Relaxed point defects in AlSb (P63mc)

Each is one defect in a periodic cell, named by the atoms that it adds and removes. Nearby atoms may have rearranged, and its site needn't be the most stable one. Unless it was free, the lattice is the bulk crystal's, which may come from another functional.

One interstitial Al atom (Al49Sb48, charge +2, atomic moments summing to 0.4 μB), relaxed in r2SCAN:
97
Lattice="0 0 14.3511 13.063 7.5419 0 0 15.0838 0" pbc="T T T"
Al 2.19 6.304 0.001
Al 6.5 6.287 0.002
Al 4.358 10.028 0.002
Al 8.682 10.064 0.019
Al 6.554 13.827 0
Al 10.863 13.844 0.004
Al 4.375 17.608 0.019
Al 8.694 17.57 0
Al 13.056 17.57 0.019
Al 13.046 7.544 1.185
Sb 0.009 2.51 2.691
Sb 4.38 2.53 2.688
Sb 2.195 6.293 2.675
Sb 6.525 6.306 2.676
Sb 10.891 6.287 2.696
Sb 0.004 10.037 2.687
Sb 4.352 10.05 2.676
Sb 8.694 10.071 2.687
Sb 2.171 13.841 2.688
Sb 6.545 13.842 2.675
Sb 10.875 13.832 2.678
Sb 8.72 17.588 2.675
Al 2.224 1.289 3.634
Al 4.357 5.034 3.605
Al 8.631 4.989 3.602
Al 2.178 8.799 3.606
Al 6.525 8.807 3.608
Al 10.842 8.827 3.631
Al 0 12.52 3.633
Al 4.418 12.537 3.602
Al 8.704 12.575 3.607
Al 13.061 12.651 3.602
Al 6.536 16.346 3.604
Al 10.885 16.338 3.608
Sb 2.176 1.256 6.297
Sb 4.349 5.023 6.274
Sb 8.706 5.027 6.27
Sb 2.169 8.795 6.276
Sb 6.524 8.797 6.277
Sb 10.878 8.799 6.295
Sb 4.344 12.569 6.269
Sb 8.701 12.565 6.276
Sb 13.056 12.561 6.269
Sb 6.523 16.34 6.274
Sb 10.88 16.337 6.277
Sb 13.058 20.105 6.297
Al 4.36 2.517 7.188
Al 2.179 6.284 7.17
Al 6.523 6.285 7.172
Al 10.881 6.282 7.18
Al 4.348 10.049 7.173
Al 8.696 10.057 7.189
Al 13.061 10.055 7.18
Al 2.176 13.824 7.181
Al 6.532 13.829 7.17
Al 10.878 13.825 7.172
Al 8.705 17.59 7.171
Al 13.059 17.585 7.19
Sb 6.54 13.83 9.85
Sb 0.004 2.525 9.862
Sb 4.359 2.517 9.871
Sb 2.183 6.292 9.85
Sb 6.53 6.289 9.852
Sb 10.883 6.283 9.862
Sb 0.005 10.062 9.875
Sb 4.358 10.055 9.853
Sb 8.717 10.057 9.875
Sb 2.188 13.827 9.863
Sb 10.886 13.832 9.852
Sb 8.711 17.596 9.852
Al 2.168 1.255 10.734
Al -0.001 5.045 10.737
Al 8.694 5.022 10.735
Al 10.898 8.792 10.741
Al 0 12.584 10.741
Al 4.367 12.565 10.738
Al 4.35 5.032 10.755
Al 2.18 8.801 10.755
Al 6.53 8.798 10.753
Al 8.71 12.574 10.755
Al 6.532 16.338 10.754
Al 10.882 16.343 10.753
Sb 2.18 1.261 13.446
Sb 4.336 5.02 13.436
Sb 8.632 4.985 13.42
Sb 2.171 8.808 13.436
Sb 6.531 8.787 13.434
Sb 4.41 12.528 13.425
Sb 8.713 12.561 13.436
Sb 13.054 12.643 13.424
Sb 6.516 16.328 13.435
Sb 10.874 16.346 13.434
Sb 10.877 8.795 13.457
Sb 13.054 20.105 13.455
Al 0.003 2.603 14.297
Al 2.25 13.786 14.298
Al 10.795 21.313 14.301

Al in place of one Sb atom (Al49Sb47, charge -2), relaxed in r2SCAN:
96
Lattice="0 0 14.3511 13.063 7.5419 0 0 15.0838 0" pbc="T T T"
Al 2.145 6.27 0.022
Al 6.521 6.28 0.012
Al 10.879 6.315 0.021
Al 8.73 10.038 0.023
Al 4.35 10.053 0.009
Al 6.533 13.822 0.012
Al 10.91 13.814 0.02
Al 2.178 13.852 0.022
Al 4.323 17.578 0.024
Al 8.703 17.596 0.008
Al 13.056 17.604 0.013
Al 13.055 10.052 0.164
Al 0.014 2.524 2.683
Sb 2.146 6.29 2.703
Sb 6.527 6.284 2.696
Sb 10.873 6.32 2.701
Sb 8.729 10.032 2.705
Sb 0.004 10.065 2.697
Sb 4.362 10.057 2.69
Sb 2.204 13.848 2.703
Sb 6.542 13.827 2.696
Sb 10.917 13.844 2.699
Sb 4.346 17.57 2.704
Sb 8.711 17.608 2.69
Al 2.041 1.329 3.541
Al 11.03 8.887 3.542
Al 13.053 12.421 3.541
Al 4.328 5.016 3.561
Al 8.718 5.035 3.579
Al 2.184 8.794 3.576
Al 6.538 8.808 3.579
Al 4.351 12.569 3.579
Al 8.731 12.561 3.56
Al 10.879 16.344 3.58
Al 6.53 16.352 3.578
Al 13.061 20.14 3.56
Sb 4.338 5.021 6.261
Sb 8.703 5.026 6.273
Sb 2.168 8.795 6.271
Sb 6.527 8.796 6.273
Sb 10.873 8.793 6.254
Sb 4.348 12.567 6.274
Sb 8.71 12.563 6.26
Sb 13.054 12.575 6.256
Sb 2.176 16.334 6.255
Sb 6.522 16.339 6.273
Sb 10.879 16.337 6.274
Sb 13.056 20.119 6.26
Al 4.333 2.504 7.178
Al 2.156 6.274 7.177
Al 6.518 6.276 7.173
Al 10.882 6.302 7.177
Al 8.72 10.046 7.176
Al 4.35 10.052 7.177
Al 13.059 10.054 7.161
Al 2.173 13.842 7.177
Al 6.537 13.821 7.174
Al 10.896 13.815 7.178
Al 8.703 17.595 7.18
Al 13.058 17.607 7.174
Sb 0.003 2.518 9.851
Sb 4.358 2.522 9.861
Sb 2.185 6.291 9.86
Sb 6.532 6.287 9.864
Sb 0.003 10.061 9.864
Sb 4.356 10.059 9.866
Sb 8.707 10.065 9.86
Sb 2.178 13.826 9.859
Sb 6.536 13.83 9.864
Sb 10.883 13.832 9.861
Sb 8.709 17.603 9.868
Sb 10.891 21.368 9.861
Al 2.176 1.258 10.774
Al 4.35 5.029 10.784
Al 8.71 5.034 10.776
Al 2.174 8.798 10.776
Al 6.533 8.803 10.775
Al 10.882 8.801 10.769
Al 4.35 12.575 10.775
Al 8.709 12.572 10.784
Al 13.061 12.575 10.771
Al 6.524 16.345 10.776
Al 10.884 16.34 10.774
Al 13.062 20.117 10.783
Sb 2.141 1.268 13.436
Sb 10.905 8.813 13.43
Sb 13.055 12.534 13.432
Sb 4.338 5.019 13.466
Sb 8.706 5.03 13.457
Sb 2.167 8.792 13.458
Sb 6.53 8.799 13.456
Sb 4.345 12.568 13.455
Sb 8.712 12.563 13.464
Sb 6.517 16.34 13.457
Sb 10.879 16.333 13.454
Sb 13.055 20.121 13.464
